Relaxed structures: Fm-3m Co2MnSi(110) on Pnma CaSnO3(100)

2 cells of Co2MnSi(110) on 1 of CaSnO3(100), with [001] along [001]; the film is strained by +0.1% and −1.1% in the plane and +0.6% along its normal. The learned potential PET-MAD placed the film on the substrate, for up to three pairs of terminations. DFT then relaxed up to 6 Å on each side of the interface, with the rest of the substrate held and the rest of the film rigid, and the same atoms of each slab alone.

The interface (14 Ca, 24 Co, 12 Mn, 42 O, 12 Si and 14 Sn atoms), relaxed in r2SCAN+rVV10:
118
Lattice="5.5101 0 0 0 7.8854 0 0 0 44.8" pbc="T T F"
O 3.823 0.141 7.163
O 3.823 3.803 7.163
O 0.665 1.971 7.822
Ca 2.985 5.915 7.799
Sn 5.473 0.09 8.207
Ca 2.873 1.973 8.183
Sn 5.473 3.852 8.207
O 5.249 5.913 8.249
O 1.73 4.329 9.151
O 1.729 7.498 9.152
O 4.532 0.382 9.964
O 4.531 3.558 9.962
O 2.195 1.971 10.674
Ca 0.1 5.914 10.651
Sn 2.762 0.019 10.922
Sn 2.761 3.922 10.923
O 3.309 5.913 11.088
Ca 5.467 1.971 11.317
O 1.115 4.371 12.093
O 1.115 7.458 12.094
O 3.842 0.425 12.647
O 3.842 3.517 12.647
Ca 2.678 5.914 13.482
O 0.57 1.971 13.57
Sn 0 0 13.788
Sn 0 3.943 13.788
O 4.94 5.914 14.005
Ca 2.832 1.971 14.094
O 1.668 4.368 14.929
O 1.668 7.46 14.929
O 4.423 0.425 15.488
O 4.423 3.517 15.488
Ca 0.077 5.914 16.323
O 2.185 1.971 16.412
Sn 2.755 0 16.629
Sn 2.755 3.943 16.629
O 3.325 5.914 16.847
Ca 5.433 1.971 16.935
O 1.087 4.368 17.77
O 1.087 7.46 17.77
O 3.842 0.425 18.33
O 3.842 3.517 18.33
Ca 2.678 5.914 19.165
O 0.57 1.971 19.253
Sn 0 0 19.471
Sn 0 3.943 19.471
O 4.94 5.914 19.688
Ca 2.832 1.971 19.777
O 1.668 4.368 20.612
O 1.668 7.46 20.612
O 4.422 0.411 21.145
O 4.421 3.531 21.145
O 2.223 1.971 22.069
Ca 0.109 5.913 22.052
Sn 2.764 3.958 22.302
Sn 2.764 7.869 22.302
Ca 5.439 1.971 22.497
O 3.377 5.913 22.514
O 1.199 4.459 23.568
O 1.2 7.368 23.567
O 3.925 0.42 23.936
O 3.925 3.52 23.936
O 0.718 1.971 24.579
Ca 2.766 5.914 24.857
Sn 0.006 0.085 25.187
Ca 2.819 1.97 25.17
Sn 0.006 3.855 25.188
O 5.007 5.913 25.519
O 2.553 4.147 26.533
O 2.554 7.685 26.533
Co 4.981 1.976 27.627
Mn 0.864 3.958 27.755
Co 4.97 5.918 27.808
Mn 0.863 7.878 27.754
Co 2.284 1.976 27.906
Si 3.678 3.972 27.899
Co 2.275 5.919 27.891
Si 3.679 7.864 27.899
Co 2.268 0.007 29.79
Co 5.06 0.003 29.806
Si 0.895 1.975 29.804
Mn 3.689 1.974 29.765
Co 2.268 3.943 29.79
Co 5.061 3.946 29.806
Si 0.889 5.918 29.775
Mn 3.662 5.917 29.802
Mn 0.91 0.002 31.782
Si 3.659 0.003 31.77
Co 2.29 1.974 31.768
Co 5.042 1.974 31.769
Mn 0.91 3.946 31.782
Si 3.659 3.945 31.771
Co 2.28 5.917 31.773
Co 5.043 5.916 31.775
Si 0.908 1.97 33.752
Mn 3.663 1.97 33.752
Co 2.285 3.941 33.752
Co 5.04 3.941 33.752
Si 0.908 5.913 33.752
Mn 3.663 5.913 33.752
Co 2.285 7.884 33.752
Co 5.04 7.884 33.752
Co 2.285 1.97 35.734
Co 5.04 1.97 35.734
Mn 0.908 3.941 35.734
Si 3.663 3.941 35.734
Co 2.285 5.913 35.734
Co 5.04 5.913 35.734
Mn 0.908 7.884 35.734
Si 3.663 7.884 35.734
Si 0.908 1.97 37.716
Mn 3.663 1.97 37.716
Co 2.285 3.941 37.716
Co 5.04 3.941 37.716
Si 0.908 5.913 37.716
Mn 3.663 5.913 37.716
Co 2.285 7.884 37.716
Co 5.04 7.884 37.716

The strained slab of Fm-3m Co2MnSi(110) alone (24 Co, 12 Mn and 12 Si atoms), relaxed in r2SCAN+rVV10:
48
Lattice="5.5101 0 0 0 7.8854 0 0 0 23.04" pbc="T T F"
Mn 0.646 0 6.508
Mn 0.646 3.942 6.508
Co 2.096 1.971 6.593
Co 4.706 1.971 6.593
Co 2.096 5.914 6.593
Co 4.706 5.914 6.593
Si 3.401 0 6.668
Si 3.401 3.942 6.668
Si 0.646 1.971 8.516
Si 0.646 5.914 8.516
Co 2.006 0 8.569
Co 4.796 0 8.569
Mn 3.401 1.971 8.571
Co 2.006 3.942 8.569
Co 4.796 3.942 8.569
Mn 3.401 5.914 8.571
Mn 0.646 0 10.542
Si 3.401 0 10.53
Co 2.02 1.971 10.534
Co 4.782 1.971 10.534
Mn 0.646 3.942 10.542
Si 3.401 3.942 10.53
Co 2.02 5.914 10.534
Co 4.782 5.914 10.534
Co 2.023 0 12.511
Co 4.779 0 12.511
Si 0.646 1.971 12.511
Mn 3.401 1.971 12.511
Co 2.023 3.942 12.511
Co 4.779 3.942 12.511
Si 0.646 5.914 12.511
Mn 3.401 5.914 12.511
Mn 0.646 0 14.493
Si 3.401 0 14.493
Co 2.023 1.971 14.493
Co 4.779 1.971 14.493
Mn 0.646 3.942 14.493
Si 3.401 3.942 14.493
Co 2.023 5.914 14.493
Co 4.779 5.914 14.493
Co 2.023 0 16.475
Co 4.779 0 16.475
Si 0.646 1.971 16.475
Mn 3.401 1.971 16.475
Co 2.023 3.942 16.475
Co 4.779 3.942 16.475
Si 0.646 5.914 16.475
Mn 3.401 5.914 16.475
